Relaxed structures: amorphous La0.8Si0.2O1.37N0.15 on 4H-SiC

The learned potential PET-MAD made the insulator by melting and quenching. DFT then relaxed each cell, the stacks only partly.

A periodic stack with two interfaces, and hydrogen caps where the channel is cut (C120H24La28N6O59Si127), relaxed in r2SCAN:
364
Lattice="9.2284 5.328 0 -9.2284 5.328 0 0 0 45.5344" pbc="T T T"
Si -0.001 0.009 0.043
Si -1.543 2.69 -0.003
Si 1.535 2.674 0.048
Si 1.542 8.02 -0.003
Si -6.188 5.349 0.122
Si 6.154 5.289 0.094
Si -4.564 8.002 0.057
Si -1.529 7.971 0.051
C -0.012 1.788 0.628
C 3.094 1.811 0.645
C -4.649 4.426 0.584
C 1.509 4.442 0.599
C -3.067 7.081 0.648
C 0.005 7.09 0.601
C 3.07 7.1 0.611
C 6.15 7.097 0.561
C -1.559 4.436 0.664
C 4.598 4.443 0.659
C -7.713 4.455 0.682
C -1.515 9.761 0.657
Si -3.08 1.778 2.495
Si -0.005 1.781 2.523
Si 3.085 1.786 2.536
Si -4.62 4.433 2.494
Si -1.541 4.44 2.522
Si 1.53 4.441 2.507
Si 4.608 4.442 2.531
Si -3.073 7.093 2.521
Si 0.001 7.096 2.506
Si 3.078 7.104 2.495
Si -1.528 9.766 2.537
Si 1.532 9.766 2.543
C -1.538 0.888 3.142
C 1.538 0.888 3.142
C -6.152 3.552 3.142
C -3.076 3.552 3.142
C 0 3.552 3.142
C 3.076 3.552 3.142
C 6.152 3.552 3.142
C -4.614 6.216 3.142
C -1.538 6.216 3.142
C 1.538 6.216 3.142
C 4.614 6.216 3.142
C 0 8.88 3.142
Si -1.538 0.888 5.036
Si 1.538 0.888 5.036
Si -6.152 3.552 5.036
Si -3.076 3.552 5.036
Si 0 3.552 5.036
Si 3.076 3.552 5.036
Si 6.152 3.552 5.036
Si -4.614 6.216 5.036
Si -1.538 6.216 5.036
Si 1.538 6.216 5.036
Si 4.614 6.216 5.036
Si 0 8.88 5.036
C -3.076 1.776 5.666
C 0 1.776 5.666
C 3.076 1.776 5.666
C -7.69 4.44 5.666
C -4.614 4.44 5.666
C -1.538 4.44 5.666
C 1.538 4.44 5.666
C 4.614 4.44 5.666
C 7.69 4.44 5.666
C -3.076 7.104 5.666
C 0 7.104 5.666
C 3.076 7.104 5.666
Si -3.076 1.776 7.554
Si 0 1.776 7.554
Si 3.076 1.776 7.554
Si -7.69 4.44 7.554
Si -4.614 4.44 7.554
Si -1.538 4.44 7.554
Si 1.538 4.44 7.554
Si 4.614 4.44 7.554
Si 7.69 4.44 7.554
Si -3.076 7.104 7.554
Si 0 7.104 7.554
Si 3.076 7.104 7.554
C 0 0 8.178
C -4.614 2.664 8.178
C -1.538 2.664 8.178
C 1.538 2.664 8.178
C 4.614 2.664 8.178
C -6.152 5.328 8.178
C -3.076 5.328 8.178
C 0 5.328 8.178
C 3.076 5.328 8.178
C 6.152 5.328 8.178
C -1.538 7.992 8.178
C 1.538 7.992 8.178
Si 0 0 10.071
Si -4.614 2.664 10.071
Si -1.538 2.664 10.071
Si 1.538 2.664 10.071
Si 4.614 2.664 10.071
Si -6.152 5.328 10.071
Si -3.076 5.328 10.071
Si 0 5.328 10.071
Si 3.076 5.328 10.071
Si 6.152 5.328 10.071
Si -1.538 7.992 10.071
Si 1.538 7.992 10.071
C -3.076 1.776 10.702
C 0 1.776 10.702
C 3.076 1.776 10.702
C -7.69 4.44 10.702
C -4.614 4.44 10.702
C -1.538 4.44 10.702
C 1.538 4.44 10.702
C 4.614 4.44 10.702
C 7.69 4.44 10.702
C -3.076 7.104 10.702
C 0 7.104 10.702
C 3.076 7.104 10.702
H -3.076 1.776 11.772
H 0 1.776 11.772
H 3.076 1.776 11.772
H -7.69 4.44 11.772
H -4.614 4.44 11.772
H -1.538 4.44 11.772
H 1.538 4.44 11.772
H 4.614 4.44 11.772
H 7.69 4.44 11.772
H -3.076 7.104 11.772
H 0 7.104 11.772
H 3.076 7.104 11.772
H -3.076 1.776 15.632
H 0 1.776 15.632
H 3.076 1.776 15.632
H -7.69 4.44 15.632
H -4.614 4.44 15.632
H -1.538 4.44 15.632
H 1.538 4.44 15.632
H 4.614 4.44 15.632
H 7.69 4.44 15.632
H -3.076 7.104 15.632
H 0 7.104 15.632
H 3.076 7.104 15.632
C -3.076 1.776 16.702
C 0 1.776 16.702
C 3.076 1.776 16.702
C -7.69 4.44 16.702
C -4.614 4.44 16.702
C -1.538 4.44 16.702
C 1.538 4.44 16.702
C 4.614 4.44 16.702
C 7.69 4.44 16.702
C -3.076 7.104 16.702
C 0 7.104 16.702
C 3.076 7.104 16.702
Si 0 0 17.333
Si -4.614 2.664 17.333
Si -1.538 2.664 17.333
Si 1.538 2.664 17.333
Si 4.614 2.664 17.333
Si -6.152 5.328 17.333
Si -3.076 5.328 17.333
Si 0 5.328 17.333
Si 3.076 5.328 17.333
Si 6.152 5.328 17.333
Si -1.538 7.992 17.333
Si 1.538 7.992 17.333
C 0 0 19.227
C -4.614 2.664 19.227
C -1.538 2.664 19.227
C 1.538 2.664 19.227
C 4.614 2.664 19.227
C -6.152 5.328 19.227
C -3.076 5.328 19.227
C 0 5.328 19.227
C 3.076 5.328 19.227
C 6.152 5.328 19.227
C -1.538 7.992 19.227
C 1.538 7.992 19.227
Si -3.076 1.776 19.85
Si 0 1.776 19.85
Si 3.076 1.776 19.85
Si -7.69 4.44 19.85
Si -4.614 4.44 19.85
Si -1.538 4.44 19.85
Si 1.538 4.44 19.85
Si 4.614 4.44 19.85
Si 7.69 4.44 19.85
Si -3.076 7.104 19.85
Si 0 7.104 19.85
Si 3.076 7.104 19.85
C -3.076 1.776 21.738
C 0 1.776 21.738
C 3.076 1.776 21.738
C -7.69 4.44 21.738
C -4.614 4.44 21.738
C -1.538 4.44 21.738
C 1.538 4.44 21.738
C 4.614 4.44 21.738
C 7.69 4.44 21.738
C -3.076 7.104 21.738
C 0 7.104 21.738
C 3.076 7.104 21.738
Si -1.538 0.888 22.369
Si 1.538 0.888 22.369
Si -6.152 3.552 22.369
Si -3.076 3.552 22.369
Si 0 3.552 22.369
Si 3.076 3.552 22.369
Si 6.152 3.552 22.369
Si -4.614 6.216 22.369
Si -1.538 6.216 22.369
Si 1.538 6.216 22.369
Si 4.614 6.216 22.369
Si 0 8.88 22.369
C -1.538 0.888 24.262
C 1.538 0.888 24.262
C -6.152 3.552 24.262
C -3.076 3.552 24.262
C 0 3.552 24.262
C 3.076 3.552 24.262
C 6.152 3.552 24.262
C -4.614 6.216 24.262
C -1.538 6.216 24.262
C 1.538 6.216 24.262
C 4.614 6.216 24.262
C 0 8.88 24.262
Si 7.694 4.458 24.803
Si -3.091 7.088 24.844
Si 0.016 7.093 24.812
Si 0.008 1.782 24.913
Si 3.071 1.78 24.917
Si -7.684 4.448 24.895
Si -4.603 4.434 24.949
Si -1.538 4.429 24.924
Si 1.534 4.429 24.908
Si 4.606 4.436 24.878
Si 3.079 7.115 24.925
Si 6.148 7.101 24.94
C 4.605 4.416 26.729
C 7.702 4.451 26.672
C 0.012 7.096 26.692
C 0.009 1.78 26.793
C -1.522 4.43 26.808
C 1.536 4.436 26.789
C -7.696 4.46 26.759
C -6.148 7.103 26.804
C -3.071 7.088 26.757
C 3.062 7.124 26.834
Si -1.524 7.999 26.808
C -4.584 4.44 26.869
C 6.158 7.071 26.872
Si 6.142 5.231 27.382
Si -6.157 5.325 27.439
Si 0.01 5.342 27.41
Si 3.087 5.311 27.373
Si 9.215 5.33 27.389
Si -4.61 7.988 27.411
Si 1.485 8.042 27.403
Si -1.507 2.662 27.475
Si 1.541 2.664 27.474
Si 4.62 7.986 27.524
Si -3.009 5.321 27.57
O 6.265 4.844 28.947
O 3.178 5.252 28.984
O 8.994 5.279 28.982
O 0.027 5.605 29.005
O -4.442 7.932 29.03
O 1.205 8.075 28.995
O -1.454 2.693 29.112
O 1.546 2.671 29.119
O -6.245 5.308 29.056
O 4.606 7.959 29.19
N -2.844 5.552 29.252
La -1.938 7.712 29.689
La 2.618 7.04 30.406
La 6.552 6.447 30.52
La 3.352 3.53 30.608
La -8.04 5.937 30.608
La -0.507 4.222 30.732
La -4.57 4.822 30.659
O 1.646 5.179 31.439
O -5.872 6.629 31.584
O 2.362 9.096 31.622
O 4.777 5.252 31.668
O -1.698 7.652 31.804
O 0.604 2.558 31.986
O -2.607 3.1 32.131
N 7.988 5.355 32.152
La 0.366 8.671 32.813
La 6.208 4.05 33.122
O -3.943 5.119 33.141
Si -2.692 4.131 33.422
O -1.181 4.777 33.495
La 1.855 4.671 33.638
La -0.675 1.655 33.724
La -5.957 6.288 33.824
O 3.984 3.187 33.887
O 1.021 6.767 34.029
O -8.116 5.264 34.094
O 1.325 2.69 34.7
O -2.921 3.34 34.857
O -0.998 8.639 34.898
O 5.766 5.382 35.029
La -0.948 6.404 35.321
La 4.426 7.196 35.316
O -3.411 6.667 35.95
O 3.017 5.411 35.979
O -6.089 3.924 36.128
La 4.799 3.447 36.151
La 0.751 9.657 36.19
Si 1.088 2.833 36.313
O -0.018 1.614 36.554
N 0.567 4.448 36.685
O 0.988 7.145 36.88
O 2.547 2.437 36.98
La -3.978 4.743 37.041
Si 1.73 5.668 36.969
O 4.979 7.404 37.623
O 5.997 3.771 38.143
La -1.682 2.032 38.282
O 2.343 5.724 38.511
O -5.436 5.079 38.739
La 2.735 8.361 38.726
O 0.875 9.949 38.659
N -2.248 4.526 38.927
La 2.223 1.452 39.159
La 4.668 5.283 39.184
O 0.23 2.634 39.275
La 0.141 4.915 39.543
La -2.985 7.469 39.816
O 3.882 2.976 39.929
O 7.123 5.995 40.046
O -0.542 7.372 40.256
Si -2.876 4.368 40.467
La -0.214 9.539 40.651
O -3.811 3.065 40.789
O -3.779 5.619 41.02
O 2.186 8.619 40.98
O 4.045 5.851 41.337
O 1.436 4.599 41.38
N 6.29 3.743 41.635
O -1.587 4.276 41.608
O -7.501 6.187 41.739
La 3.309 3.597 42.08
La 6.136 6.532 42.105
La -5.295 4.333 42.271
La 1.801 6.647 42.279
Si -1.639 4.457 43.248
Si -2.919 8.794 43.243
Si 1.466 0.943 43.302
N -3.055 5.138 43.791
O 4.575 7.897 43.789
O 0.138 0.185 43.888
O 1.563 2.472 43.904
O -1.513 2.862 43.856
O -0.255 5.21 43.857
O 2.994 5.244 43.9
O -4.322 8.103 43.925
O -1.633 8.074 43.941
O 1.535 8.171 43.939
O 6.23 5.006 43.994
O -6.435 5.54 44.007
Si 4.583 7.965 45.423
Si -3.101 5.3 45.464
Si -0.05 5.311 45.526
Si 3.057 5.328 45.506
